Relaxed surfaces of Ni2Pd2SbBi3 (P-6m2)

Miller indices refer to the conventional cell with roughly a = 4.1 Å, c = 11.1 Å. A slab's termination, or an adsorbate's site, needn't be the most stable one. Unless it was free, the lattice is the bulk crystal's, which may come from another functional.

A (11-20) slab with H added as an adsorbate (12 Bi, 1 H, 8 Ni, 8 Pd and 4 Sb atoms), relaxed in RPBE with the first 16 atoms held:
33
Lattice="7.3172 0 0 0 11.1957 0 0 0 20.7969" pbc="T T F"
Bi 2.371 5.598 5.811
Bi 4.962 2.482 5.935
Bi 4.962 8.714 5.935
Pd 0.018 4.08 6.141
Pd 0.018 7.115 6.141
Sb 2.258 0 6.158
Ni 7.29 1.262 6.372
Ni 7.29 9.933 6.372
Pd 3.691 4.117 7.869
Pd 3.691 7.078 7.869
Ni 3.654 1.267 8.048
Ni 3.654 9.929 8.048
Bi 6.138 5.598 8.124
Sb 6.022 0 8.189
Bi 1.259 2.675 8.18
Bi 1.259 8.521 8.18
Sb 2.361 0 10.063
Bi 4.884 2.648 10.178
Bi 2.44 5.598 10.162
Bi 4.884 8.547 10.178
Ni 0.014 1.268 10.256
Ni 0.014 9.928 10.256
Pd 7.296 4.12 10.405
Pd 7.296 7.075 10.405
Ni 3.532 1.236 12.024
Ni 3.532 9.96 12.024
Sb 5.915 0 12.115
Pd 3.602 4.085 12.173
Pd 3.602 7.111 12.173
Bi 1.213 2.528 12.391
Bi 1.213 8.667 12.391
Bi 5.976 5.598 12.472
H 2.957 0 12.907

A (11-20) slab with H added as an adsorbate (12 Bi, 1 H, 8 Ni, 8 Pd and 4 Sb atoms), relaxed in RPBE with the first 16 atoms held:
33
Lattice="7.3172 0 0 0 11.1957 0 0 0 20.7969" pbc="T T F"
Bi 2.371 5.598 5.811
Bi 4.962 2.482 5.935
Bi 4.962 8.714 5.935
Pd 0.018 4.08 6.141
Pd 0.018 7.115 6.141
Sb 2.258 0 6.158
Ni 7.29 1.262 6.372
Ni 7.29 9.933 6.372
Pd 3.691 4.117 7.869
Pd 3.691 7.078 7.869
Ni 3.654 1.267 8.048
Ni 3.654 9.929 8.048
Bi 6.138 5.598 8.124
Sb 6.022 0 8.189
Bi 1.259 2.675 8.18
Bi 1.259 8.521 8.18
Bi 4.934 2.673 10.075
Bi 4.939 8.519 10.113
Sb 2.377 0.032 10.154
Ni 7.292 1.25 10.236
Bi 2.497 5.591 10.196
Ni 0.035 9.916 10.251
Pd 0.037 4.117 10.426
Pd 0.051 7.077 10.426
Ni 3.665 9.942 11.924
Ni 3.715 1.297 12.048
Sb 5.966 11.17 12.149
Pd 3.74 4.048 12.228
Pd 3.736 7.094 12.163
Bi 1.246 2.447 12.359
Bi 1.35 8.693 12.362
Bi 6.091 5.596 12.503
H 4.191 2.515 12.975

A (11-20) slab with H added as an adsorbate (12 Bi, 1 H, 8 Ni, 8 Pd and 4 Sb atoms), relaxed in RPBE with the first 16 atoms held:
33
Lattice="7.3172 0 0 0 11.1957 0 0 0 20.7969" pbc="T T F"
Bi 2.371 5.598 5.811
Bi 4.962 2.482 5.935
Bi 4.962 8.714 5.935
Pd 0.018 4.08 6.141
Pd 0.018 7.115 6.141
Sb 2.258 0 6.158
Ni 7.29 1.262 6.372
Ni 7.29 9.933 6.372
Pd 3.691 4.117 7.869
Pd 3.691 7.078 7.869
Ni 3.654 1.267 8.048
Ni 3.654 9.929 8.048
Bi 6.138 5.598 8.124
Sb 6.022 0 8.189
Bi 1.259 2.675 8.18
Bi 1.259 8.521 8.18
Sb 2.338 0 10.116
Bi 2.468 5.599 10.123
Bi 4.899 2.702 10.155
Bi 4.898 8.495 10.154
Ni 7.282 1.262 10.255
Ni 7.284 9.932 10.256
Pd 0.038 4.11 10.399
Pd 0.036 7.084 10.397
Ni 3.596 1.277 11.925
Ni 3.593 9.918 11.926
Sb 5.869 11.194 12.132
Pd 3.617 4.129 12.263
Pd 3.62 7.065 12.263
Bi 1.261 2.484 12.374
Bi 1.26 8.707 12.374
Bi 6.115 5.597 12.475
H 3.158 5.598 13.082

A (11-20) slab with O added as an adsorbate (12 Bi, 8 Ni, 1 O, 8 Pd and 4 Sb atoms), relaxed in RPBE with the first 16 atoms held:
33
Lattice="7.3172 0 0 0 11.1957 0 0 0 20.7969" pbc="T T F"
Bi 2.371 5.598 5.811
Bi 4.962 2.482 5.935
Bi 4.962 8.714 5.935
Pd 0.018 4.08 6.141
Pd 0.018 7.115 6.141
Sb 2.258 0 6.158
Ni 7.29 1.262 6.372
Ni 7.29 9.933 6.372
Pd 3.691 4.117 7.869
Pd 3.691 7.078 7.869
Ni 3.654 1.267 8.048
Ni 3.654 9.929 8.048
Bi 6.138 5.598 8.124
Sb 6.022 0 8.189
Bi 1.259 2.675 8.18
Bi 1.259 8.521 8.18
Sb 2.333 0 10.086
Bi 4.883 2.626 10.114
Bi 4.883 8.569 10.114
Ni 0.009 1.277 10.215
Bi 2.483 5.598 10.168
Ni 0.009 9.919 10.215
Pd 7.288 4.127 10.375
Pd 7.288 7.068 10.375
Ni 3.482 1.282 11.997
Ni 3.482 9.914 11.997
Pd 3.746 4.087 12.152
Pd 3.746 7.108 12.152
Sb 6.764 0 12.4
Bi 1.26 2.665 12.385
Bi 1.26 8.53 12.385
Bi 6.061 5.598 12.508
O 4.685 0 12.655

A (11-20) slab with O added as an adsorbate (12 Bi, 8 Ni, 1 O, 8 Pd and 4 Sb atoms), relaxed in RPBE with the first 16 atoms held:
33
Lattice="7.3172 0 0 0 11.1957 0 0 0 20.7969" pbc="T T F"
Bi 2.371 5.598 5.811
Bi 4.962 2.482 5.935
Bi 4.962 8.714 5.935
Pd 0.018 4.08 6.141
Pd 0.018 7.115 6.141
Sb 2.258 0 6.158
Ni 7.29 1.262 6.372
Ni 7.29 9.933 6.372
Pd 3.691 4.117 7.869
Pd 3.691 7.078 7.869
Ni 3.654 1.267 8.048
Ni 3.654 9.929 8.048
Bi 6.138 5.598 8.124
Sb 6.022 0 8.189
Bi 1.259 2.675 8.18
Bi 1.259 8.521 8.18
Sb 2.367 0 10.059
Ni 0.024 1.275 10.244
Bi 4.868 2.625 10.191
Bi 2.428 5.598 10.181
Bi 4.868 8.571 10.191
Ni 0.024 9.92 10.244
Pd 7.274 4.126 10.391
Pd 7.274 7.07 10.391
Ni 3.51 1.248 12.093
Ni 3.51 9.948 12.093
Sb 6.056 0 12.153
Pd 3.579 4.077 12.181
Pd 3.579 7.119 12.181
Bi 1.135 2.544 12.406
Bi 1.135 8.651 12.406
Bi 5.948 5.598 12.463
O 2.855 0 13.211

A (11-20) slab (12 Bi, 8 Ni, 8 Pd and 4 Sb atoms), relaxed in RPBE with the first 16 atoms held:
32
Lattice="7.3172 0 0 0 11.1957 0 0 0 20.7969" pbc="T T F"
Bi 2.371 5.598 5.811
Bi 4.962 2.482 5.935
Bi 4.962 8.714 5.935
Pd 0.018 4.08 6.141
Pd 0.018 7.115 6.141
Sb 2.258 0 6.158
Ni 7.29 1.262 6.372
Ni 7.29 9.933 6.372
Pd 3.691 4.117 7.869
Pd 3.691 7.078 7.869
Ni 3.654 1.267 8.048
Ni 3.654 9.929 8.048
Bi 6.138 5.598 8.124
Sb 6.022 0 8.189
Bi 1.259 2.675 8.18
Bi 1.259 8.521 8.18
Sb 2.365 0 10.115
Bi 4.915 2.675 10.123
Bi 4.915 8.521 10.123
Bi 2.477 5.598 10.17
Ni 7.312 1.264 10.255
Ni 7.312 9.931 10.255
Pd 0.029 4.117 10.428
Pd 0.029 7.078 10.428
Ni 3.627 1.264 11.935
Ni 3.627 9.932 11.935
Sb 5.91 0 12.137
Pd 3.674 4.084 12.158
Pd 3.674 7.111 12.158
Bi 1.3 2.489 12.367
Bi 1.3 8.706 12.367
Bi 6.029 5.598 12.49
